Relaxed structures from a DFT study of the gas-phase reaction Ru(C2H5)Cp(CO)2 + SiH(NH2)3 → RuH(C2H5)(CO)2 + Si(NH2)3(cyclo[CHCHCHCHCH]); second reactant: a molecular model of a hydride on nitride, surface modeled: silicon nitride

They can include metastable forms and fragments. Learned potentials proposed many of the starting structures.

The products' complex (9 C, 17 H, 3 N, 2 O, 1 Ru and 1 Si atoms, singlet), relaxed in ωB97X-D3(BJ):
33
pbc="F F F"
Ru -1.715 -0.221 -0.928
C -3.628 0.139 -1.673
H -3.761 0.14 -2.763
H -4.198 0.975 -1.247
C -3.927 -1.197 -1.024
H -4.213 -1.995 -1.724
H -4.653 -1.155 -0.199
H -2.99 -1.651 -0.502
C 0.974 0.822 2.258
H -0.016 0.47 2.556
C 2.052 0.982 3.07
H 2.093 0.754 4.137
C 3.157 1.534 2.29
H 4.146 1.769 2.687
C 2.748 1.706 1.006
H 3.34 2.093 0.174
C 1.356 1.191 0.865
H 0.65 1.829 0.314
C -2.13 1.007 0.475
O -2.356 1.866 1.2
C -1.206 -0.739 -2.694
O -0.886 -0.882 -3.786
N 2.733 -1.503 0.48
H 3.69 -1.185 0.427
H 2.579 -1.949 1.373
Si 1.519 -0.43 -0.096
H -0.781 0.996 -1.329
N -0.018 -1.297 0.114
H 0.034 -2.229 -0.283
H -0.269 -1.405 1.091
N 1.926 -0.119 -1.718
H 1.381 0.517 -2.278
H 2.369 -0.835 -2.273
